Relaxed point defects in Cd2Te3MgBr3Li3 (Pmn21)

Each is one defect in a periodic cell, named by the atoms that it adds and removes. Nearby atoms may have rearranged, and its site needn't be the most stable one. Unless it was free, the lattice is the bulk crystal's, which may come from another functional.

Se in place of one Br atom (Br23Cd16Li24Mg8SeTe24, charge -1), relaxed in r2SCAN:
96
Lattice="-8.9865 0 7.2926 8.9865 0 7.2926 0 22.4411 0" pbc="T T T"
Mg 0.002 17.722 0.116
Li 0.002 10.808 0.431
Te 0.002 3.434 2.839
Te 0.004 17.514 2.835
Te -2.247 21.706 2.855
Te 2.251 21.709 2.853
Br -2.24 7.265 3.029
Br 2.242 7.264 3.029
Br -2.267 13.987 3.02
Br 2.274 13.986 3.017
Br 0.002 10.646 3.115
Cd -4.488 0.718 3.698
Cd 0.001 0.714 3.695
Cd 4.49 0.718 3.699
Cd -2.226 18.974 3.669
Cd 2.236 18.975 3.668
Mg -2.244 4.725 3.796
Mg 2.246 4.725 3.797
Li 4.485 15.036 3.949
Li -4.481 15.037 3.951
Li -4.49 8.301 4.115
Li 0.001 8.315 4.118
Li 4.492 8.301 4.114
Li -2.241 11.715 4.093
Li 2.245 11.715 4.093
Li 0.002 15.066 4.164
Te -4.479 0.73 6.497
Te 0.004 0.739 6.499
Te 4.482 0.728 6.496
Te -6.746 4.911 6.526
Te -2.239 4.931 6.529
Te 2.241 4.93 6.531
Te 6.747 4.911 6.527
Te -6.725 19.017 6.473
Te -2.188 18.991 6.494
Te 2.199 18.992 6.497
Te 6.729 19.014 6.471
Se 0.005 15.029 6.647
Br -4.525 15.185 6.642
Br 4.53 15.184 6.645
Br -4.518 8.439 6.735
Br 4.52 8.438 6.734
Br 0.001 8.481 6.733
Br -2.318 11.723 6.747
Br 2.322 11.722 6.747
Br -6.754 11.786 6.753
Br 6.758 11.786 6.755
Cd -4.486 3.428 7.287
Cd 0.001 3.432 7.285
Cd 4.488 3.427 7.288
Cd -6.731 21.708 7.343
Cd -2.233 21.673 7.329
Cd 2.238 21.674 7.329
Cd 6.736 21.705 7.343
Mg 0.004 17.418 7.357
Mg -4.46 17.71 7.408
Mg 4.468 17.709 7.411
Li -6.749 7.411 7.619
Li -2.243 7.446 7.61
Li 2.245 7.445 7.61
Li 6.752 7.412 7.619
Li -4.515 10.797 7.722
Li 4.517 10.795 7.722
Li 0.003 10.898 7.658
Li -6.735 14.181 7.724
Li -2.089 14.191 7.654
Li 2.099 14.191 7.658
Li 6.739 14.18 7.727
Te -4.496 3.434 10.133
Te 0.001 3.441 10.129
Te 4.495 3.435 10.134
Te -4.493 17.546 10.149
Te 0.003 17.56 10.145
Te -2.251 21.727 10.139
Te 2.253 21.728 10.135
Te 4.502 17.546 10.151
Br -2.245 7.268 10.32
Br 2.247 7.267 10.32
Br -4.497 10.63 10.413
Br 0.002 10.649 10.399
Br 4.502 10.629 10.414
Br -2.265 13.983 10.38
Br 2.27 13.983 10.379
Cd -2.234 18.996 10.922
Cd 2.241 18.998 10.923
Cd 0.001 0.717 10.978
Mg -2.248 4.727 11.085
Mg 2.248 4.726 11.085
Li 0.002 15.044 11.171
Li 0.001 8.315 11.392
Li -2.248 11.685 11.354
Li 2.252 11.684 11.353
Te 0.003 0.725 13.783
Br 0.003 15.19 13.924
Br 0.002 8.458 14.019
Cd 0.001 3.415 14.578

Se in place of one Br atom (Br23Cd16Li24Mg8SeTe24, charge +1), loosely relaxed in r2SCAN:
96
Lattice="-8.9865 0 7.2926 8.9865 0 7.2926 0 22.4411 0" pbc="T T T"
Mg -0.001 17.704 0.175
Li 0 10.734 0.484
Te -2.263 21.701 2.726
Te 2.263 21.703 2.726
Te 0.001 3.424 2.776
Te -0.001 17.568 2.922
Br -2.24 7.252 2.986
Br 2.24 7.252 2.987
Br -2.292 13.909 2.975
Br 2.293 13.909 2.975
Li 0 14.89 3.15
Br 0 10.645 3.177
Cd 0 0.716 3.577
Cd -2.284 19.062 3.615
Cd 2.283 19.064 3.615
Mg -2.251 4.714 3.743
Mg 2.252 4.715 3.743
Li -4.478 8.238 4.099
Li 4.478 8.237 4.099
Li 0 8.255 4.11
Li -2.242 11.617 4.149
Li 2.243 11.616 4.149
Li -4.414 14.991 4.058
Li 4.415 14.99 4.058
Te -6.799 18.957 6.328
Te 6.799 18.956 6.326
Te -4.543 0.766 6.405
Te -0.001 0.773 6.383
Te 4.544 0.767 6.405
Te -6.755 4.945 6.467
Te -2.245 4.936 6.475
Te 2.246 4.936 6.475
Te 6.754 4.944 6.467
Te -2.37 19.14 6.459
Te 2.371 19.14 6.461
Br -4.447 8.484 6.719
Br 0 8.523 6.724
Br 4.447 8.484 6.719
Br -4.435 15.175 6.682
Br 4.435 15.175 6.682
Br -6.721 11.712 6.816
Br 6.721 11.712 6.816
Br -2.201 11.979 6.88
Br 2.201 11.979 6.88
Mg -0.001 18.059 7.145
Cd -4.51 3.486 7.232
Cd 0 3.473 7.218
Cd 4.51 3.486 7.232
Cd -6.748 21.681 7.212
Cd 6.748 21.68 7.212
Cd -2.27 21.873 7.277
Cd 2.27 21.873 7.277
Mg -4.557 17.698 7.355
Mg 4.559 17.698 7.356
Li -6.718 7.44 7.589
Li -2.222 7.43 7.597
Li 2.222 7.43 7.597
Li 6.718 7.44 7.589
Li -6.638 14.067 7.664
Li 6.639 14.067 7.664
Li -4.429 10.792 7.763
Li 0 10.847 7.769
Li 4.429 10.792 7.763
Li -2.28 14.275 8.15
Li 2.281 14.274 8.15
Se 0.002 15.717 8.095
Te -4.491 3.417 10.066
Te 0 3.395 10.059
Te 4.491 3.417 10.066
Te -4.571 17.44 10.089
Te 4.575 17.44 10.089
Te -2.232 21.682 10.07
Te 2.233 21.684 10.07
Te -0.004 17.328 10.207
Br -2.241 7.255 10.282
Br 2.242 7.255 10.282
Br -4.508 10.613 10.45
Br 0 10.647 10.458
Br 4.508 10.613 10.45
Br -2.319 13.939 10.708
Br 2.32 13.938 10.708
Cd -2.417 18.993 10.763
Cd 2.42 18.993 10.761
Cd -4.496 0.727 10.902
Cd 4.496 0.727 10.903
Cd 0 0.725 10.958
Mg -2.239 4.712 11.026
Mg 2.239 4.712 11.026
Li 0 8.257 11.388
Li -2.274 11.521 11.466
Li 2.275 11.521 11.466
Li 0.001 14.79 11.485
Te 0.001 0.744 13.746
Br 0 8.445 14.01
Br 0 15.123 14.128
Cd 0 3.475 14.535

Se in place of one Br atom (Br23Cd16Li24Mg8SeTe24, atomic moments summing to 0.6 μB), loosely relaxed in r2SCAN:
96
Lattice="-8.9865 0 7.2926 8.9865 0 7.2926 0 22.4411 0" pbc="T T T"
Cd -0.008 3.417 0.006
Mg -0.004 17.707 0.16
Li 0.014 10.765 0.399
Te -0.001 3.446 2.845
Te -0.002 17.529 2.898
Te -2.249 21.727 2.877
Te 2.23 21.725 2.882
Br -2.269 7.271 2.956
Br 2.29 7.273 2.955
Br 0.015 10.668 3.048
Br -2.238 13.988 3.091
Br 2.258 13.99 3.091
Cd -4.501 0.746 3.713
Cd 4.478 0.746 3.712
Cd -0.009 0.76 3.719
Cd -2.249 19.011 3.661
Cd 2.24 19.009 3.661
Mg -2.243 4.784 3.762
Mg 2.242 4.787 3.761
Li -4.48 15.015 3.979
Li 0.009 15.009 3.978
Li 4.499 15.016 3.979
Li -4.477 8.305 4.077
Li 4.505 8.306 4.079
Li -2.214 11.624 4.078
Li 2.245 11.626 4.077
Li 0.019 8.326 4.156
Te -4.51 0.731 6.504
Te -0.018 0.741 6.516
Te 4.475 0.731 6.505
Te -6.758 4.891 6.514
Te -2.248 4.934 6.511
Te 2.232 4.942 6.508
Te 6.74 4.888 6.517
Te -6.744 19.011 6.504
Te -2.25 19.004 6.506
Te 2.239 19.005 6.503
Te 6.733 19.011 6.507
Se 0.013 8.302 6.63
Br -4.522 8.45 6.683
Br 4.542 8.451 6.686
Br -6.726 11.8 6.749
Br 6.753 11.8 6.749
Br -4.486 15.177 6.687
Br 0.007 15.178 6.682
Br 4.501 15.177 6.687
Br -2.236 11.783 6.755
Br 2.266 11.785 6.754
Cd -4.493 3.45 7.305
Cd 4.476 3.45 7.305
Cd -0.008 3.462 7.285
Cd -6.755 21.709 7.372
Cd -2.264 21.708 7.364
Cd 2.228 21.707 7.366
Cd 6.715 21.712 7.371
Li -2.176 7.542 7.519
Li 2.201 7.549 7.529
Mg -4.497 17.702 7.456
Mg -0.004 17.7 7.453
Mg 4.488 17.703 7.455
Li -6.736 7.419 7.576
Li 6.754 7.417 7.579
Li 0.018 10.565 7.689
Li -4.468 10.771 7.689
Li 4.499 10.773 7.69
Li -6.73 14.126 7.768
Li -2.232 14.107 7.759
Li 2.255 14.108 7.759
Li 6.751 14.126 7.769
Te -4.504 3.434 10.145
Te 4.502 3.434 10.142
Te -0.001 3.453 10.121
Te -4.5 17.535 10.193
Te -0.002 17.535 10.191
Te 4.488 17.533 10.191
Te -2.259 21.728 10.171
Te 2.24 21.724 10.174
Br -2.258 7.269 10.323
Br 2.277 7.269 10.323
Br -4.479 10.663 10.386
Br 0.014 10.669 10.428
Br 4.508 10.663 10.385
Br -2.242 14 10.38
Br 2.261 14 10.379
Cd -0.009 0.758 10.995
Cd -2.251 19.014 10.956
Cd 2.243 19.011 10.954
Mg -2.254 4.758 11.067
Mg 2.254 4.758 11.067
Li 0.011 8.297 11.334
Li 0.01 15.013 11.265
Li -2.231 11.648 11.355
Li 2.26 11.647 11.355
Te -0.018 0.71 13.796
Br 0.008 8.441 13.971
Br 0.007 15.179 13.976
